Relaxed structures from a DFT study of an O vacancy near the interface of amorphous Al2O3 on amorphous In3GaZn2O8

They can include metastable forms and reference structures, such as a clean host or a free molecule. Learned potentials proposed many of the starting structures, and made any amorphous part.

A periodic cell (Al52Ga10In30O157Zn20, charge +2), relaxed in r2SCAN:
269
Lattice="11 0 0 0 11 0 0 0 26.1985" pbc="T T T"
O 7.636 9.535 0.222
O 0.413 10.027 0.212
In 8.339 3.49 0.356
O 5.461 7.257 0.356
In 2.565 3.735 0.664
Zn 3.771 0.25 0.767
Zn 7.464 0.373 0.973
O 9.2 5.162 1.042
Ga 5.762 5.425 0.97
O 6.17 3.447 1.072
In 3.462 7.456 1.148
In 9.411 9.004 1.102
O 1.32 7.689 1.187
O 5.579 0.511 1.383
O 3.89 5.246 1.377
In 0.09 5.982 1.448
O 9.124 2.053 1.625
Zn 0.031 2.339 1.621
O 3.271 9.621 1.797
O 3.236 2.075 1.893
Zn 1.343 9.686 1.983
O 0.948 3.935 2.258
O 9.446 7.43 2.432
O 8.78 10.492 2.548
O 0.861 0.753 2.584
In 5.34 2.195 2.553
O 6.511 5.837 2.673
Zn 8.431 5.677 2.754
O 3.925 7.217 3.217
Zn 4.179 5.173 3.405
Ga 10.308 0.057 3.477
Ga 2.372 1.525 3.471
Zn 8.775 2.624 3.48
O 0.543 6.444 3.635
O 0.189 9.403 3.63
In 4.14 9.363 3.691
O 7.056 1.728 3.772
O 4.83 3.499 4.046
O 9.359 4.388 3.997
O 6.133 9.01 4.006
O 3.637 0.37 4.234
Ga 10.173 7.673 4.152
In 0.617 4.353 4.305
Zn 2.274 7.035 4.346
In 7.343 10.632 4.349
In 6.418 6.945 4.549
O 9.911 1.431 4.571
O 2.676 5.197 4.772
O 1.755 2.519 4.891
O 8.508 7.135 5.02
O 2.851 8.667 5.269
Zn 1.088 9.465 5.411
In 6.29 2.838 5.516
O 6.82 4.98 5.62
O 8.881 10.108 5.687
O 10.832 8.034 5.911
O 6.351 0.498 6.03
Zn 4.314 0.532 6.059
In 8.933 4.912 6.068
O 5.176 6.993 6.237
In 3.056 3.938 6.288
O 0.112 4.834 6.265
In 9.223 1.016 6.543
Zn 1.198 1.572 6.562
O 4.491 2.429 6.554
O 8.08 2.9 6.682
In 8.891 8.342 6.937
O 1.051 10.654 6.879
Zn 0.38 6.527 7.096
In 3.87 8.245 7.172
Zn 5.847 5.473 7.262
O 10.611 2.159 7.432
O 4.289 10.301 7.59
O 9.351 6.341 7.652
O 2.125 2.803 7.78
O 1.778 7.736 7.881
O 4.142 4.762 8.048
O 7.15 8.72 8.015
In 6.441 10.744 8.039
Ga 0.909 9.443 8.24
O 8.379 0.556 8.424
In 4.016 2.536 8.691
In 7.758 2.773 8.822
O 10.162 9.076 8.776
O 5.944 1.702 8.899
O 6.798 4.817 8.874
In 0.354 3.021 9.136
Zn 8.599 5.582 9.278
O 4.371 8.037 9.256
O 9.402 3.831 9.714
Zn 2.261 7.516 9.848
O 1.811 9.638 9.841
In 3.951 10.108 9.883
O 3.267 1.07 9.986
In 4.801 5.227 10.036
In 6.558 8.168 9.962
O 6.078 10.219 10.202
In 9.218 0.093 10.264
O 10.861 1.298 10.312
O 1.823 3.76 10.389
O 8.491 7.187 10.418
Ga 10.142 8.039 10.363
O 0.517 6.899 10.629
Zn 1.505 0.434 10.652
O 4.617 3.264 10.688
Zn 5.931 1.653 10.92
O 7.92 1.687 10.897
O 3.198 6.325 11.066
O 6.002 6.483 11.165
O 9.841 9.511 11.529
Ga 2.992 2.775 11.562
In 1.42 5.323 11.85
In 9.178 2.984 11.881
O 3.731 9.542 12.012
Zn 7.861 6.41 12.168
O 2.09 1.312 12.298
In 4.48 7.477 12.32
O 10.825 4.011 12.41
O 7.936 4.559 12.619
O 5.277 1.248 12.678
O 6.256 8.575 12.651
O 2.907 4.106 12.841
Zn 5.52 10.359 12.767
O 9.993 1.398 13.265
Ga 9.932 8.98 13.321
O 8.712 7.58 13.507
Ga 0.81 1.462 13.565
O 0.638 8.412 13.739
In 2.467 9.507 13.664
O 0.892 5.693 14.002
O 3.399 7.581 14.031
Al 10.946 4.249 14.133
Ga 5.873 2.074 14.181
O 5.662 3.919 14.258
Al 7.504 4.229 14.295
O 7.691 2.425 14.439
Zn 3.819 4.495 14.387
In 7.136 8.529 14.568
O 6.348 10.474 14.638
O 1.305 10.995 14.573
O 0.939 2.911 14.695
O 9.418 9.943 14.84
Al 0.758 7.113 14.95
O 9.457 4.498 15.055
In 9.13 1.089 15.198
O 7.285 5.725 15.352
O 3.036 9.423 15.777
O 5.233 1.594 15.911
O 4.042 5.799 15.917
Al 8.979 5.995 15.948
O 10.213 7.28 15.863
Al 3.621 7.667 15.876
O 5.605 7.708 15.928
O 1.914 6.902 16.234
Al 6.13 0.085 16.251
O 3.018 3.555 16.277
Al 9.762 8.976 16.335
Al 1.776 10.57 16.262
Al 1.24 2.662 16.433
Al 5.766 5.878 16.373
O 8.063 8.487 16.616
O 10.41 2.076 16.654
Al 2.398 5.229 16.734
O 7.801 0.418 16.784
O 2.091 1.183 16.878
Al 4.561 2.907 16.935
O 0.292 9.746 16.969
O 0.693 4.301 17.085
O 5.745 4.211 17.2
Al 9.786 3.595 17.365
O 5.471 9.899 17.37
O 8.916 5.194 17.531
Al 6.497 8.31 17.454
O 8.039 2.919 17.767
O 3.866 7.797 17.902
O 6.624 6.421 17.951
Al 7.281 4.498 18.073
Al 7.872 1.279 18.319
Al 4.072 9.469 18.345
O 2.553 10.341 18.334
O 4.236 2.114 18.47
O 2.583 5.33 18.497
Al 2.633 1.227 18.673
Al 0.85 9.602 18.712
O 1.424 2.529 18.909
Al 1.12 4.37 19.078
Al 2.811 6.976 19.056
O 6.424 0.673 19.18
O 10.191 3.508 19.166
O 1.4 8 19.248
O 6.752 8.577 19.199
O 10.163 9.036 19.236
O 9.237 0.965 19.38
O 0.056 5.753 19.463
Al 10.835 1.875 19.566
Al 7.23 6.898 19.635
O 0.506 0.127 19.688
O 7.513 4.744 19.838
Al 9.439 5.046 19.949
Al 10.673 7.427 19.908
Al 5.065 1.597 20.005
O 8.923 6.818 20.029
O 4.563 9.547 20.115
Al 6.375 10.081 20.181
Al 9.588 10.402 20.171
O 3.38 0.907 20.407
O 3.557 6.772 20.666
O 8.023 10.019 20.842
O 5.893 2.951 20.926
O 1.845 4.314 20.917
O 6.079 6.483 20.938
Al 6.253 4.712 21.243
O 0.364 1.932 21.332
Al 3.49 10.343 21.32
O 5.822 0.476 21.543
O 1.821 9.8 21.475
Al 0.765 0.22 21.551
O 9.854 4.634 21.634
O 0.092 7.427 21.645
Al 2.934 5.481 21.681
Al 4.921 7.577 21.74
O 10.207 10.486 21.874
Al 1.354 3.106 22.095
Al 6.578 1.939 22.246
O 6.159 8.979 22.19
O 4.348 4.599 22.298
Al 1.616 8.147 22.392
Al 0.091 5.761 22.517
Al 7.876 9.543 22.489
O 3.513 8.463 22.571
O 8.22 2.349 22.759
O 7.222 4.884 22.784
O 1.872 6.331 22.808
O 2.728 2.378 23.014
O 3.925 10.898 23.023
Al 8.882 4.153 23.052
Al 5.608 10.408 23.248
O 0.659 4.068 23.354
O 1.027 0.377 23.493
Al 4.101 3.35 23.502
O 5.094 6.821 23.512
O 9.091 8.806 23.484
Al 10.472 9.985 23.541
O 7.325 10.951 23.528
O 5.599 2.416 23.674
Al 2.709 0.794 23.837
O 9.766 5.861 23.758
O 0.764 8.788 23.903
Al 6.502 5.925 24.041
Al 8.432 1.284 24.217
Al 4.073 8.101 24.224
Al 9.222 7.331 24.462
O 9.861 0.311 24.675
O 9.4 3.428 24.688
O 5.319 9.324 24.718
O 7.484 7.21 24.793
Al 0.133 3.811 24.988
O 4.019 3.336 25.306
O 6.387 4.764 25.35
Al 0.627 0.567 25.398
O 2.799 7.995 25.376
O 2.533 0.519 25.534
Al 5.826 2.99 25.461
O 7.34 1.835 25.562
Al 1.012 8.357 25.655
Al 6.507 8.423 25.722
O 10.261 7.701 25.829
O 0.594 2.295 25.887
O 1.033 4.95 25.988

A periodic cell (Al52Ga10In30O157Zn20, charge +2), relaxed in HSE06:
269
Lattice="11 0 0 0 11 0 0 0 26.1985" pbc="T T T"
O 7.621 9.521 0.208
O 0.405 10.035 0.196
In 8.37 3.484 0.349
O 5.451 7.274 0.335
In 2.585 3.749 0.66
Zn 3.744 0.265 0.761
Zn 7.426 0.35 0.932
O 9.217 5.154 1.043
Ga 5.767 5.449 0.957
O 6.206 3.473 1.058
In 3.455 7.469 1.122
O 1.313 7.678 1.15
In 9.389 8.992 1.083
O 5.56 0.562 1.338
O 3.9 5.255 1.365
In 0.1 5.971 1.43
O 9.152 2.08 1.635
Zn 0.059 2.347 1.601
O 3.26 9.625 1.794
O 3.234 2.093 1.902
Zn 1.329 9.687 1.963
O 0.963 3.952 2.253
O 9.458 7.434 2.41
In 5.357 2.223 2.522
O 8.774 10.486 2.529
O 0.86 0.766 2.592
Zn 8.435 5.679 2.744
O 6.514 5.874 2.661
O 3.901 7.226 3.183
Ga 10.297 0.064 3.449
Zn 4.171 5.172 3.397
Ga 2.377 1.527 3.478
Zn 8.774 2.606 3.485
O 0.54 6.441 3.614
O 0.181 9.413 3.619
In 4.122 9.355 3.681
O 7.038 1.717 3.773
O 4.853 3.499 4.022
O 9.353 4.38 3.997
O 6.111 9.036 4.019
Ga 10.175 7.676 4.128
O 3.613 0.349 4.243
In 0.616 4.361 4.29
Zn 2.275 7.018 4.328
In 7.341 10.639 4.366
In 6.431 6.964 4.542
O 9.874 1.392 4.585
O 2.679 5.183 4.782
O 1.743 2.521 4.891
O 8.502 7.157 4.991
O 2.843 8.652 5.255
Zn 1.083 9.462 5.405
In 6.281 2.84 5.506
O 6.827 4.975 5.61
O 8.847 10.118 5.723
O 10.818 8.032 5.888
Zn 4.337 0.524 6.051
O 6.371 0.519 6.053
In 8.928 4.891 6.054
O 0.099 4.838 6.237
O 5.174 6.99 6.206
In 3.026 3.924 6.299
O 4.481 2.432 6.545
In 9.191 1.018 6.568
Zn 1.174 1.573 6.571
O 8.055 2.9 6.698
In 8.891 8.332 6.916
O 1.059 10.646 6.879
Zn 0.354 6.53 7.077
In 3.864 8.232 7.14
Zn 5.835 5.463 7.239
O 10.585 2.169 7.429
O 9.322 6.323 7.624
O 4.322 10.268 7.566
O 2.11 2.803 7.798
O 1.768 7.729 7.864
O 4.13 4.75 8.032
O 7.155 8.723 7.975
In 6.45 10.743 8.053
Ga 0.899 9.434 8.232
O 8.369 0.574 8.474
In 4.007 2.508 8.678
O 10.162 9.033 8.746
In 7.735 2.791 8.833
O 5.94 1.708 8.931
O 6.775 4.823 8.872
In 0.311 3.005 9.145
O 4.372 7.997 9.202
Zn 8.583 5.583 9.268
O 9.372 3.827 9.741
Zn 2.197 7.516 9.837
O 1.813 9.616 9.826
O 3.295 1.006 9.923
In 6.527 8.117 9.868
In 3.954 10.057 9.853
In 4.733 5.253 10.005
O 6.069 10.146 10.19
In 9.192 0.161 10.332
O 10.888 1.256 10.27
O 1.716 3.822 10.406
O 8.453 7.19 10.413
Ga 10.089 8.068 10.359
Zn 1.552 0.441 10.632
O 4.528 3.29 10.667
O 0.459 6.931 10.663
Zn 5.882 1.702 10.935
O 7.903 1.74 10.95
O 3.149 6.345 11.049
O 5.948 6.496 11.129
O 9.793 9.533 11.534
Ga 2.909 2.893 11.567
In 1.336 5.38 11.878
In 9.124 3.045 11.957
O 3.712 9.524 12.007
Zn 7.797 6.488 12.192
O 2.075 1.395 12.263
In 4.443 7.464 12.312
O 10.773 4.04 12.495
O 5.306 1.211 12.68
O 7.918 4.634 12.705
O 6.207 8.516 12.735
Zn 5.516 10.319 12.743
O 2.864 4.207 12.838
O 10.008 1.435 13.297
Ga 9.921 9.005 13.336
O 8.688 7.63 13.531
Ga 0.831 1.485 13.574
In 2.469 9.474 13.673
O 0.621 8.428 13.766
O 0.853 5.726 14.022
O 3.391 7.571 14.036
Ga 5.879 1.999 14.203
Al 10.971 4.251 14.217
O 5.587 3.851 14.257
Al 7.353 4.223 14.304
O 7.686 2.451 14.436
Zn 3.76 4.456 14.428
O 1.358 0.005 14.544
In 7.126 8.567 14.602
O 6.357 10.516 14.649
O 0.992 2.914 14.722
O 9.43 9.98 14.853
Al 0.739 7.133 14.982
In 9.147 1.127 15.218
O 9.583 4.453 15.299
O 7.296 5.667 15.402
O 3.043 9.417 15.776
O 5.252 1.592 15.943
O 4.045 5.808 15.933
O 10.194 7.3 15.888
Al 3.618 7.663 15.88
O 5.617 7.703 15.939
Al 8.982 5.997 16.012
O 1.915 6.906 16.243
Al 1.793 10.576 16.245
Al 6.153 0.091 16.279
O 3.044 3.566 16.29
Al 9.758 9.004 16.341
Al 5.758 5.889 16.413
Al 1.264 2.661 16.476
O 8.055 8.518 16.622
O 10.441 2.078 16.667
O 7.821 0.445 16.787
Al 2.409 5.24 16.756
O 2.13 1.179 16.864
Al 4.577 2.912 16.953
O 0.306 9.758 16.952
O 0.736 4.324 17.082
O 5.747 4.222 17.224
Al 9.807 3.658 17.265
O 5.482 9.898 17.375
Al 6.497 8.312 17.468
O 8.924 5.25 17.619
O 8.059 2.953 17.724
O 3.869 7.804 17.904
O 6.622 6.438 17.962
Al 7.292 4.51 18.082
Al 7.888 1.323 18.311
Al 4.074 9.474 18.339
O 2.561 10.348 18.329
O 4.243 2.12 18.479
O 2.592 5.345 18.511
Al 2.647 1.227 18.667
Al 0.856 9.617 18.697
O 1.438 2.537 18.858
O 10.221 3.537 19.114
Al 1.114 4.383 19.064
Al 2.807 6.992 19.059
O 6.437 0.703 19.167
O 1.402 8.021 19.244
O 6.751 8.583 19.208
O 10.165 9.056 19.213
O 9.246 0.995 19.366
Al 10.843 1.899 19.518
O 0.073 5.78 19.46
Al 7.234 6.906 19.644
O 0.508 0.143 19.659
O 7.508 4.754 19.841
Al 9.447 5.066 19.893
Al 10.671 7.449 19.897
Al 5.071 1.605 20.01
O 8.928 6.835 20.017
O 4.567 9.572 20.102
Al 9.595 10.428 20.146
Al 6.378 10.101 20.165
O 3.379 0.918 20.401
O 3.562 6.786 20.663
O 8.027 10.052 20.818
O 5.889 2.966 20.931
O 1.852 4.322 20.903
O 6.082 6.492 20.942
Al 6.261 4.722 21.24
O 0.385 1.95 21.289
Al 3.49 10.353 21.308
Al 0.768 0.24 21.52
O 5.821 0.5 21.526
O 1.82 9.818 21.459
O 9.849 4.652 21.596
O 0.086 7.454 21.631
Al 2.935 5.492 21.671
Al 4.922 7.59 21.731
O 10.209 10.508 21.846
Al 1.355 3.12 22.077
Al 6.579 1.957 22.246
O 6.162 9.004 22.166
O 4.338 4.614 22.311
Al 1.609 8.162 22.371
Al 0.083 5.776 22.475
Al 7.875 9.578 22.462
O 3.511 8.484 22.551
O 8.221 2.372 22.748
O 7.222 4.895 22.779
O 1.86 6.347 22.779
O 2.723 2.399 23.015
Al 8.892 4.183 23.031
O 3.925 10.917 23.007
Al 5.605 10.423 23.222
O 0.644 4.08 23.327
O 1.022 0.394 23.465
Al 4.103 3.36 23.505
O 5.091 6.849 23.498
O 9.083 8.833 23.453
Al 10.472 10.002 23.508
O 7.317 10.98 23.503
O 5.603 2.431 23.674
O 9.761 5.885 23.716
Al 2.7 0.807 23.817
O 0.759 8.806 23.882
Al 6.492 5.939 24.022
Al 8.435 1.304 24.194
Al 4.066 8.126 24.204
Al 9.219 7.354 24.421
O 9.858 0.321 24.643
O 9.403 3.458 24.674
O 5.319 9.34 24.692
O 7.483 7.222 24.763
Al 0.141 3.806 24.965
O 4.028 3.333 25.31
O 6.361 4.793 25.338
Al 0.621 0.568 25.369
O 2.795 8.02 25.359
O 2.52 0.525 25.509
Al 5.841 3.014 25.452
O 7.358 1.853 25.55
Al 1 8.373 25.634
Al 6.497 8.423 25.686
O 10.245 7.727 25.795
O 0.578 2.288 25.863
O 1.045 4.925 25.98

A periodic cell (Al52Ga10In30O157Zn20, charge +1, net moment 1 μB), relaxed in HSE06:
269
Lattice="11 0 0 0 11 0 0 0 26.1985" pbc="T T T"
O 7.62 9.502 0.242
O 0.353 10.039 0.202
In 8.297 3.534 0.344
O 5.556 7.199 0.604
Zn 3.875 0.255 0.716
In 2.578 3.736 0.667
Zn 7.436 0.345 1.04
O 6.051 3.382 1.131
O 9.252 5.128 1.079
Ga 5.748 5.358 1.086
In 3.468 7.461 1.113
O 1.313 7.686 1.145
In 9.421 9.005 1.073
O 3.861 5.239 1.419
In 0.118 5.976 1.428
O 9.087 2.115 1.639
Zn 0.002 2.371 1.61
O 5.613 0.376 1.685
O 3.27 9.628 1.766
O 3.247 2.091 1.912
Zn 1.349 9.727 1.937
O 0.966 3.939 2.271
O 9.454 7.448 2.416
O 0.839 0.775 2.583
In 5.313 2.168 2.649
O 8.784 10.493 2.551
O 6.536 5.737 2.78
Zn 8.468 5.681 2.771
O 3.903 7.23 3.189
Zn 4.131 5.162 3.438
Ga 10.305 0.058 3.475
Ga 2.356 1.523 3.461
Zn 8.782 2.621 3.503
O 0.547 6.446 3.616
O 0.203 9.415 3.618
In 4.159 9.373 3.635
O 7.061 1.755 3.853
O 9.379 4.383 4.028
O 4.797 3.495 4.126
Ga 10.187 7.685 4.127
O 6.121 9.002 4.068
O 3.597 0.352 4.247
In 0.622 4.367 4.307
Zn 2.282 7.043 4.321
In 7.329 10.635 4.353
O 9.907 1.407 4.595
In 6.436 6.936 4.575
O 2.659 5.207 4.826
O 1.756 2.522 4.891
O 8.519 7.144 5.003
O 2.878 8.67 5.247
Zn 1.114 9.461 5.397
In 6.296 2.841 5.562
O 6.85 4.963 5.668
O 8.86 10.114 5.699
O 10.836 8.035 5.889
Zn 4.332 0.496 6.051
O 6.364 0.481 6.059
In 8.945 4.888 6.079
O 5.177 6.963 6.236
In 3.078 3.88 6.268
O 0.101 4.827 6.261
In 9.2 1.007 6.561
Zn 1.185 1.565 6.562
O 4.504 2.389 6.586
O 8.077 2.884 6.729
In 8.903 8.332 6.908
O 1.079 10.637 6.878
Zn 0.372 6.526 7.074
In 3.872 8.229 7.136
Zn 5.845 5.453 7.28
O 10.602 2.132 7.443
O 9.34 6.332 7.641
O 4.315 10.259 7.585
O 2.127 2.793 7.786
O 1.782 7.724 7.862
O 7.167 8.707 7.976
O 4.151 4.715 8.056
In 6.452 10.728 8.053
Ga 0.916 9.428 8.231
O 8.378 0.544 8.46
In 4.011 2.5 8.699
O 10.177 9.037 8.753
O 5.95 1.69 8.944
In 7.75 2.764 8.85
O 6.795 4.802 8.904
In 0.342 2.988 9.141
O 4.373 7.992 9.211
Zn 8.606 5.564 9.273
O 9.399 3.806 9.731
Zn 2.23 7.496 9.828
O 1.824 9.606 9.829
In 6.541 8.109 9.871
In 3.964 10.053 9.862
O 3.3 1.004 9.954
In 4.767 5.218 10.03
O 6.078 10.136 10.18
In 9.217 0.122 10.302
O 10.898 1.244 10.278
Ga 10.114 8.041 10.348
O 1.762 3.784 10.402
O 8.472 7.174 10.412
Zn 1.555 0.42 10.65
O 0.487 6.905 10.648
O 4.56 3.262 10.695
Zn 5.907 1.664 10.948
O 7.925 1.699 10.933
O 3.172 6.319 11.052
O 5.966 6.494 11.135
O 9.807 9.505 11.523
Ga 2.936 2.847 11.58
In 9.148 3.009 11.93
In 1.371 5.347 11.868
O 3.71 9.522 12.015
Zn 7.814 6.439 12.178
O 2.082 1.363 12.284
In 4.454 7.465 12.305
O 10.803 4.008 12.446
O 7.909 4.58 12.646
O 5.322 1.214 12.706
O 6.2 8.527 12.736
Zn 5.499 10.323 12.813
O 2.882 4.164 12.852
O 10.01 1.404 13.284
Ga 9.904 8.975 13.319
O 8.673 7.601 13.521
Ga 0.829 1.458 13.586
O 0.607 8.399 13.748
In 2.452 9.45 13.666
O 0.851 5.694 14.01
O 3.386 7.532 14.02
Ga 5.896 2.035 14.216
Al 10.935 4.235 14.172
O 5.66 3.878 14.276
Al 7.49 4.226 14.32
O 7.707 2.423 14.442
Zn 3.829 4.472 14.401
In 7.105 8.518 14.612
O 1.353 10.98 14.556
O 0.93 2.897 14.727
O 6.35 10.469 14.687
O 9.419 9.954 14.831
Al 0.731 7.106 14.962
O 9.434 4.496 15.071
In 9.142 1.095 15.209
O 7.267 5.707 15.386
O 3.045 9.391 15.733
O 5.255 1.582 15.942
O 4.04 5.784 15.926
O 10.188 7.274 15.871
Al 3.621 7.642 15.868
Al 8.96 5.983 15.973
O 5.607 7.695 15.962
O 1.905 6.885 16.225
Al 6.152 0.076 16.307
O 3.011 3.54 16.277
Al 9.754 8.982 16.313
Al 1.811 10.548 16.264
Al 5.753 5.875 16.419
Al 1.217 2.657 16.484
O 8.065 8.496 16.628
O 10.382 2.084 16.673
Al 2.374 5.205 16.712
O 7.833 0.425 16.793
O 2.043 1.164 16.886
O 0.28 9.743 16.939
Al 4.546 2.889 16.954
O 0.654 4.323 17.044
O 5.732 4.203 17.24
Al 9.777 3.602 17.388
O 5.49 9.867 17.407
Al 6.526 8.297 17.501
O 8.894 5.189 17.556
O 8.042 2.915 17.827
O 3.837 7.775 17.874
O 6.616 6.436 17.976
Al 7.266 4.485 18.117
O 2.582 10.293 18.23
Al 7.92 1.26 18.343
Al 4.073 9.429 18.346
O 4.202 2.06 18.449
O 2.539 5.324 18.464
Al 2.547 1.168 18.706
Al 0.826 9.648 18.674
O 1.429 2.594 18.837
Al 2.693 6.987 18.959
Al 1.093 4.394 19.085
O 6.468 0.649 19.164
O 10.202 3.522 19.183
O 1.319 8.033 19.171
O 6.807 8.58 19.254
O 10.147 9.125 19.284
O 9.324 0.927 19.374
O 0.035 5.787 19.452
O 0.76 0.225 19.581
Al 10.884 1.885 19.554
Al 7.205 6.854 19.694
O 7.485 4.788 19.871
Al 9.427 5.075 19.947
Al 10.654 7.472 19.913
Al 5.071 1.592 19.956
O 8.915 6.844 20.04
O 4.522 9.415 20.144
Al 6.373 10.049 20.279
Al 9.492 10.399 20.268
O 3.352 0.927 20.396
O 3.416 6.827 20.559
O 5.893 2.903 20.947
O 1.821 4.348 20.916
O 5.92 6.453 20.877
O 7.971 10.241 21.051
O 0.436 1.921 21.302
Al 6.133 4.699 21.298
Al 4.81 7.821 21.305
O 5.579 0.437 21.39
Al 0.941 0.214 21.461
Al 3.779 10.53 21.464
O 9.837 4.651 21.622
Al 2.925 5.539 21.648
O 0.139 7.461 21.626
O 2.067 9.869 21.567
O 10.397 10.453 21.768
O 6.144 8.854 21.985
Al 1.36 3.127 22.095
O 4.338 4.609 22.211
Al 6.493 1.775 22.264
Al 1.682 8.179 22.394
Al 0.093 5.78 22.507
O 3.598 8.306 22.591
Al 7.566 9.599 22.631
O 8.143 2.336 22.711
O 7.181 4.903 22.796
O 1.862 6.329 22.812
O 2.732 2.42 23.034
Al 8.825 4.146 22.992
O 0.621 4.066 23.342
O 3.982 10.935 23.267
O 1.017 0.414 23.518
Al 4.103 3.422 23.495
O 8.969 8.919 23.463
Al 10.438 10.023 23.458
O 7.068 0.106 23.571
O 5.563 2.42 23.682
O 9.763 5.901 23.73
Al 2.666 0.858 23.914
O 0.722 8.81 23.868
O 4.99 6.49 24.051
Al 8.443 1.433 24.235
Al 6.54 5.838 24.171
Al 4.119 7.944 24.216
Al 5.427 10.821 24.292
Al 9.225 7.398 24.393
O 9.799 0.335 24.596
O 9.342 3.382 24.626
O 7.531 7.16 24.844
O 5.368 9.141 24.83
Al 0.087 3.797 24.967
O 4.027 3.441 25.293
Al 0.563 0.574 25.375
O 2.801 8.047 25.362
Al 5.788 2.944 25.506
O 6.6 4.641 25.47
O 2.449 0.6 25.611
O 7.326 1.826 25.615
Al 1.003 8.379 25.618
O 10.252 7.731 25.78
Al 6.545 8.273 25.84
O 0.47 2.287 25.876
O 1.019 4.897 25.985
